Relaxed structures from a DFT study of trisilylamine adsorbed on bare Ta(110)

They can include metastable forms and reference structures, such as a clean host or a free molecule. Learned potentials proposed many of the starting structures, and made any amorphous part.

A slab (H9NSi3Ta64), relaxed in r2SCAN+rVV10 with the first 32 atoms held:
77
Lattice="11.4097 0 0 -3.8032 10.7572 0 0 0 28" pbc="T T F"
Ta 0.951 1.345 5
Ta 3.803 1.345 5
Ta 6.656 1.345 5
Ta 9.508 1.345 5
Ta 0 4.034 5
Ta 2.852 4.034 5
Ta 5.705 4.034 5
Ta 8.557 4.034 5
Ta -0.951 6.723 5
Ta 1.902 6.723 5
Ta 4.754 6.723 5
Ta 7.606 6.723 5
Ta -1.902 9.412 5
Ta 0.951 9.412 5
Ta 3.803 9.412 5
Ta 6.656 9.412 5
Ta 0 0 7.329
Ta 2.852 0 7.329
Ta 5.705 0 7.329
Ta 8.557 0 7.329
Ta -0.951 2.689 7.329
Ta 1.902 2.689 7.329
Ta 4.754 2.689 7.329
Ta 7.606 2.689 7.329
Ta -1.902 5.379 7.329
Ta 0.951 5.379 7.329
Ta 3.803 5.379 7.329
Ta 6.656 5.379 7.329
Ta -2.852 8.068 7.329
Ta 0 8.068 7.329
Ta 2.852 8.068 7.329
Ta 5.705 8.068 7.329
Ta 0.928 1.335 9.609
Ta 9.49 1.337 9.645
Ta 3.803 1.355 9.645
Ta 2.808 4.03 9.602
Ta 5.683 4.005 9.638
Ta 8.562 4.027 9.644
Ta -0.927 6.723 9.634
Ta 7.639 6.728 9.629
Ta -1.879 9.432 9.619
Ta 0.967 9.425 9.62
Ta 6.658 1.353 9.657
Ta -0.015 4.027 9.656
Ta 1.91 6.723 9.661
Ta 4.772 6.717 9.698
Ta 3.827 9.412 9.66
Ta 6.67 9.411 9.658
Ta 2.841 0.014 11.915
Ta 5.665 0.027 11.92
Ta 11.383 0.037 11.924
Ta 1.804 2.686 11.853
Ta 10.409 2.67 11.917
Ta 6.768 5.307 11.858
Ta 0.885 5.371 11.894
Ta 0.129 8.099 11.87
Ta -2.689 8.158 11.948
Ta 4.737 10.738 11.937
Ta 4.723 2.689 11.969
Ta 7.607 2.674 11.959
Ta 3.598 5.278 11.965
Ta -1.887 5.386 11.966
Ta 2.951 8.107 11.975
Ta 5.826 8.054 12.092
H 3.208 3.534 12.926
H -1.285 7.13 12.91
H 6.107 1.689 12.972
H -2.41 9.849 12.98
H 3.227 9.839 12.974
H 6.132 9.87 13.005
N 6.026 6.405 13.651
Si 7.766 6.798 13.842
Si 5.326 4.637 13.851
Si 4.215 6.87 13.942
H 5.53 4.315 15.287
H 8.099 6.61 15.283
H 4.114 7.154 15.4

A slab (H9NSi3Ta64), relaxed in r2SCAN+rVV10 with the first 32 atoms held:
77
Lattice="11.4097 0 0 -3.8032 10.7572 0 0 0 28" pbc="T T F"
Ta 0.951 1.345 5
Ta 3.803 1.345 5
Ta 6.656 1.345 5
Ta 9.508 1.345 5
Ta 0 4.034 5
Ta 2.852 4.034 5
Ta 5.705 4.034 5
Ta 8.557 4.034 5
Ta -0.951 6.723 5
Ta 1.902 6.723 5
Ta 4.754 6.723 5
Ta 7.606 6.723 5
Ta -1.902 9.412 5
Ta 0.951 9.412 5
Ta 3.803 9.412 5
Ta 6.656 9.412 5
Ta 0 0 7.329
Ta 2.852 0 7.329
Ta 5.705 0 7.329
Ta 8.557 0 7.329
Ta -0.951 2.689 7.329
Ta 1.902 2.689 7.329
Ta 4.754 2.689 7.329
Ta 7.606 2.689 7.329
Ta -1.902 5.379 7.329
Ta 0.951 5.379 7.329
Ta 3.803 5.379 7.329
Ta 6.656 5.379 7.329
Ta -2.852 8.068 7.329
Ta 0 8.068 7.329
Ta 2.852 8.068 7.329
Ta 5.705 8.068 7.329
Ta 0.945 1.338 9.648
Ta 6.641 1.333 9.627
Ta 9.495 1.333 9.64
Ta 3.806 1.354 9.631
Ta 2.862 4.046 9.627
Ta 8.535 3.999 9.589
Ta 1.921 6.739 9.645
Ta 4.753 6.722 9.645
Ta 3.806 9.414 9.642
Ta 6.661 9.429 9.637
Ta -0.017 4.025 9.663
Ta 5.707 4.032 9.655
Ta -0.92 6.746 9.668
Ta 7.6 6.724 9.654
Ta -1.906 9.422 9.66
Ta 0.944 9.422 9.663
Ta 9.374 5.372 11.827
Ta 2.838 0.049 11.907
Ta 5.659 0.03 11.898
Ta 11.352 0.037 11.896
Ta 1.938 2.727 11.864
Ta 4.763 2.68 11.91
Ta 7.599 2.685 11.853
Ta 3.839 5.39 11.933
Ta 6.658 5.367 11.91
Ta 5.758 8.061 11.882
Ta 8.542 8.108 11.944
Ta 4.735 10.751 11.934
Ta 10.457 2.636 12.031
Ta 0.993 5.37 11.974
Ta 2.901 8.092 11.972
Ta -0.037 8.127 12.112
H 4.335 7.11 12.939
H -1.454 9.175 12.995
H 3.246 9.818 12.971
H 9.417 5.052 13.72
H -0.798 3.152 14.04
Si 0.693 3.689 14.028
Si -1.056 6.359 13.967
Si 1.631 6.902 13.968
H 0.178 7.859 14.028
N 0.504 5.479 14.168
H 1.258 3.186 15.304
H -1.561 6.78 15.3
H 2.165 7.207 15.322

A slab (H9NSi3Ta64), relaxed in rev-vdW-DF2 with the first 32 atoms held:
77
Lattice="11.4314 0 0 -3.8105 10.7776 0 0 0 28.0532" pbc="T T F"
Ta 0.953 1.348 5.01
Ta 3.81 1.348 5.01
Ta 6.669 1.348 5.01
Ta 9.526 1.348 5.01
Ta 0 4.042 5.01
Ta 2.857 4.042 5.01
Ta 5.716 4.042 5.01
Ta 8.573 4.042 5.01
Ta -0.953 6.736 5.01
Ta 1.906 6.736 5.01
Ta 4.763 6.736 5.01
Ta 7.621 6.736 5.01
Ta -1.906 9.43 5.01
Ta 0.953 9.43 5.01
Ta 3.81 9.43 5.01
Ta 6.669 9.43 5.01
Ta 0 0 7.343
Ta 2.857 0 7.343
Ta 5.716 0 7.343
Ta 8.573 0 7.343
Ta -0.953 2.694 7.343
Ta 1.906 2.694 7.343
Ta 4.763 2.694 7.343
Ta 7.621 2.694 7.343
Ta -1.906 5.389 7.343
Ta 0.953 5.389 7.343
Ta 3.81 5.389 7.343
Ta 6.669 5.389 7.343
Ta -2.857 8.083 7.343
Ta 0 8.083 7.343
Ta 2.857 8.083 7.343
Ta 5.716 8.083 7.343
Ta 0.929 1.337 9.628
Ta 2.814 4.035 9.62
Ta 7.65 6.742 9.648
Ta 0.972 9.442 9.639
Ta -1.88 9.453 9.638
Ta 9.506 1.341 9.663
Ta 3.812 1.357 9.66
Ta 6.668 1.354 9.677
Ta -0.017 4.034 9.673
Ta 5.692 4.014 9.658
Ta 8.579 4.036 9.661
Ta -0.931 6.738 9.656
Ta 1.914 6.735 9.677
Ta 4.778 6.73 9.72
Ta 3.834 9.43 9.683
Ta 6.682 9.43 9.681
Ta 2.852 0.014 11.932
Ta 5.677 0.024 11.937
Ta 11.408 0.034 11.941
Ta 1.808 2.683 11.873
Ta 10.426 2.674 11.925
Ta 6.775 5.324 11.883
Ta 0.891 5.382 11.909
Ta 0.129 8.116 11.893
Ta 4.729 2.691 11.988
Ta 7.621 2.682 11.974
Ta 3.61 5.291 11.985
Ta -1.893 5.39 11.981
Ta 2.951 8.118 11.994
Ta -2.7 8.17 11.97
Ta 4.744 10.761 11.956
Ta 5.832 8.072 12.115
H -1.293 7.144 12.933
H 6.118 1.695 12.997
H 3.214 3.535 12.953
H -2.417 9.863 13.008
H 3.236 9.852 13.004
H 6.142 9.891 13.038
N 6.034 6.429 13.683
Si 5.334 4.637 13.882
Si 7.784 6.817 13.886
Si 4.212 6.892 13.978
H 5.555 4.328 15.328
H 8.111 6.605 15.336
H 4.115 7.177 15.447

A slab (H9NSi3Ta64), relaxed in vdW-DF2 with the first 32 atoms held:
77
Lattice="11.7143 0 0 -3.9048 11.0444 0 0 0 28.7476" pbc="T T F"
Ta 0.976 1.381 5.134
Ta 3.905 1.381 5.134
Ta 6.834 1.381 5.134
Ta 9.762 1.381 5.134
Ta 0 4.142 5.134
Ta 2.928 4.142 5.134
Ta 5.857 4.142 5.134
Ta 8.786 4.142 5.134
Ta -0.976 6.902 5.134
Ta 1.953 6.902 5.134
Ta 4.881 6.902 5.134
Ta 7.809 6.902 5.134
Ta -1.953 9.663 5.134
Ta 0.976 9.663 5.134
Ta 3.905 9.663 5.134
Ta 6.834 9.663 5.134
Ta 0 0 7.525
Ta 2.928 0 7.525
Ta 5.857 0 7.525
Ta 8.786 0 7.525
Ta -0.976 2.761 7.525
Ta 1.953 2.761 7.525
Ta 4.881 2.761 7.525
Ta 7.809 2.761 7.525
Ta -1.953 5.523 7.525
Ta 0.976 5.523 7.525
Ta 3.905 5.523 7.525
Ta 6.834 5.523 7.525
Ta -2.928 8.283 7.525
Ta 0 8.283 7.525
Ta 2.928 8.283 7.525
Ta 5.857 8.283 7.525
Ta 0.955 1.37 9.864
Ta 3.907 1.389 9.904
Ta 6.832 1.385 9.913
Ta 9.743 1.376 9.901
Ta -0.018 4.133 9.906
Ta 2.884 4.134 9.857
Ta 5.831 4.112 9.9
Ta 8.787 4.138 9.902
Ta -0.955 6.905 9.893
Ta 1.965 6.902 9.921
Ta 7.837 6.911 9.897
Ta -1.926 9.683 9.875
Ta 0.995 9.678 9.876
Ta 3.931 9.661 9.916
Ta 6.851 9.667 9.915
Ta 4.893 6.892 9.964
Ta 2.917 0.006 12.217
Ta 5.811 0.024 12.224
Ta 11.686 0.041 12.225
Ta 1.855 2.748 12.159
Ta 7.817 2.732 12.249
Ta 10.687 2.748 12.209
Ta 6.956 5.439 12.18
Ta 0.911 5.509 12.184
Ta 0.139 8.318 12.174
Ta 4.865 11.024 12.233
Ta 4.852 2.759 12.28
Ta 3.691 5.425 12.287
Ta -1.948 5.529 12.272
Ta 3.037 8.32 12.288
Ta -2.77 8.367 12.28
Ta 5.976 8.285 12.38
H 3.298 3.584 13.225
H -1.312 7.343 13.204
H 6.264 1.741 13.271
H -2.493 10.122 13.288
H 3.311 10.113 13.279
H 6.284 10.143 13.314
N 6.193 6.597 13.996
Si 5.447 4.812 14.227
Si 7.946 7.016 14.238
Si 4.346 7.09 14.299
H 5.69 4.494 15.659
H 8.261 6.759 15.675
H 4.267 7.382 15.758
